Relaxed crystal structures

Ag5AsS4Cl2 (Amm2), relaxed in r2SCAN+rVV10:
{"group": "Amm2", "cell": {"a": 7.503, "b": 11.35, "c": 6.092}, "sites": [["Ag", "2a", 0, 0, 0], ["Ag", "8f", 0.276, 0.197, 0.4493], ["As", "2b", 0.5, 0, 0.0487], ["S", "4c", 0.2605, 0, 0.2563], ["S", "4e", 0.5, 0.1541, 0.8295], ["Cl", "4d", 0, 0.169, 0.7059]]}

BiSCl (Pnma), relaxed in r2SCAN+rVV10:
{"group": "Pnma", "cell": {"a": 7.815, "b": 3.99, "c": 9.899}, "sites": [["Bi", "4c", 0.1394, 0.25, 0.1342], ["S", "4c", 0.8225, 0.25, 0.049], ["Cl", "4c", 0.5175, 0.25, 0.8091]]}

AgBiSCl2 (Cmcm), relaxed in r2SCAN+rVV10:
{"group": "Cmcm", "cell": {"a": 3.987, "b": 13.592, "c": 8.743}, "sites": [["Ag", "4a", 0, 0, 0], ["Bi", "4c", 0, 0.7116, 0.25], ["S", "4c", 0, 0.0811, 0.25], ["Cl", "8f", 0, 0.3434, 0.0624]]}

Tl3SCl (Pnma), relaxed in r2SCAN+rVV10:
{"group": "Pnma", "cell": {"a": 8.612, "b": 10.266, "c": 6.618}, "sites": [["Tl", "4c", 0.4259, 0.25, 0.1878], ["Tl", "8d", 0.3379, 0.0663, 0.6221], ["S", "4b", 0, 0, 0.5], ["Cl", "4c", 0.1602, 0.25, 0.902]]}

TlBiSCl2 (Pnma), relaxed in r2SCAN+rVV10:
{"group": "Pnma", "cell": {"a": 8.489, "b": 4.116, "c": 16.053}, "sites": [["Tl", "4c", 0.3887, 0.25, 0.8016], ["Bi", "4c", 0.181, 0.25, 0.043], ["S", "4c", 0.0027, 0.25, 0.902], ["Cl", "4c", 0.3222, 0.25, 0.205], ["Cl", "4c", 0.1471, 0.25, 0.4551]]}

Sn2SCl2 (Pnma), relaxed in r2SCAN:
{"group": "Pnma", "cell": {"a": 8.197, "b": 4.117, "c": 16.859}, "sites": [["Sn", "4c", 0.2872, 0.25, 0.8224], ["Sn", "4c", 0.182, 0.25, 0.0484], ["S", "4c", 0.0191, 0.25, 0.9111], ["Cl", "4c", 0.3624, 0.25, 0.2381], ["Cl", "4c", 0.1394, 0.25, 0.4373]]}

Sn2SICl (Pnma), relaxed in r2SCAN:
{"group": "Pnma", "cell": {"a": 8.534, "b": 4.232, "c": 18.075}, "sites": [["Sn", "4c", 0.2789, 0.25, 0.8387], ["Sn", "4c", 0.1731, 0.25, 0.0458], ["S", "4c", 0.0179, 0.25, 0.919], ["I", "4c", 0.3766, 0.25, 0.2363], ["Cl", "4c", 0.155, 0.25, 0.4455]]}

Pb2SICl (Pnma), relaxed in r2SCAN+rVV10:
{"group": "Pnma", "cell": {"a": 8.168, "b": 4.298, "c": 18.107}, "sites": [["Pb", "4c", 0.3012, 0.25, 0.8363], ["Pb", "4c", 0.1841, 0.25, 0.0469], ["S", "4c", 0.0122, 0.25, 0.9119], ["I", "4c", 0.3563, 0.25, 0.2253], ["Cl", "4c", 0.1307, 0.25, 0.4432]]}

Hg3AsS4Cl (P31c), relaxed in r2SCAN+rVV10:
{"group": "P31c", "cell": {"a": 7.655, "c": 8.678}, "sites": [["Hg", "6c", 0.3638, 0.4042, 0.5], ["As", "2a", 0, 0, 0.2571], ["S", "2b", "1/3", "2/3", 0.6249], ["S", "6c", 0.3003, 0.1012, 0.3779], ["Cl", "2b", "1/3", "2/3", 0.1821]]}

Hg3AsS4Cl (P63mc), relaxed in r2SCAN:
{"group": "P6_3mc", "cell": {"a": 7.511, "c": 9.263}, "sites": [["Hg", "6c", 0.4967, 0.5033, 0.5], ["As", "2a", 0, 0, 0.5165], ["S", "2b", "1/3", "2/3", 0.6348], ["S", "6c", 0.8513, 0.1487, 0.3852], ["Cl", "2b", "1/3", "2/3", 0.2114]]}

Hg3SbS4Cl (P63mc), relaxed in r2SCAN:
{"group": "P6_3mc", "cell": {"a": 7.658, "c": 9.271}, "sites": [["Hg", "6c", 0.4962, 0.5038, 0.5], ["Sb", "2a", 0, 0, 0.5375], ["S", "2b", "1/3", "2/3", 0.6293], ["S", "6c", 0.8459, 0.1541, 0.3889], ["Cl", "2b", "1/3", "2/3", 0.2123]]}

BiHg3S4Cl (P63mc), relaxed in r2SCAN:
{"group": "P6_3mc", "cell": {"a": 7.76, "c": 8.964}, "sites": [["Hg", "6c", 0.4948, 0.5052, 0.5], ["Bi", "2a", 0, 0, 0.5694], ["S", "2b", "1/3", "2/3", 0.6338], ["S", "6c", 0.8459, 0.1541, 0.3978], ["Cl", "2b", "1/3", "2/3", 0.2219]]}

Hg3SbS4Cl (P63mc), relaxed in r2SCAN+rVV10:
{"group": "P6_3mc", "cell": {"a": 7.624, "c": 8.964}, "sites": [["Hg", "6c", 0.4955, 0.5045, 0.5], ["Sb", "2a", 0, 0, 0.5424], ["S", "2b", "1/3", "2/3", 0.6359], ["S", "6c", 0.8462, 0.1538, 0.3862], ["Cl", "2b", "1/3", "2/3", 0.2184]]}

Hg3SbS4Cl (R3m), relaxed in r2SCAN+rVV10:
{"group": "R3m", "cell": {"a": 7.598, "c": 14.301}, "sites": [["Hg", "9b", 0.5033, 0.4967, 0], ["Sb", "3a", 0, 0, 0.0132], ["S", "3a", 0, 0, 0.7468], ["S", "9b", 0.1585, 0.8415, 0.922], ["Cl", "3a", 0, 0, 0.4708]]}

Hg3SbS4Cl (R3), relaxed in r2SCAN+rVV10:
{"group": "R3", "cell": {"a": 7.311, "c": 15.273}, "sites": [["Hg", "9b", 0.3071, 0.0486, 0], ["Sb", "3a", 0, 0, 0.4946], ["S", "3a", 0, 0, 0.0775], ["S", "9b", 0.3287, 0.2117, 0.576], ["Cl", "3a", 0, 0, 0.7917]]}
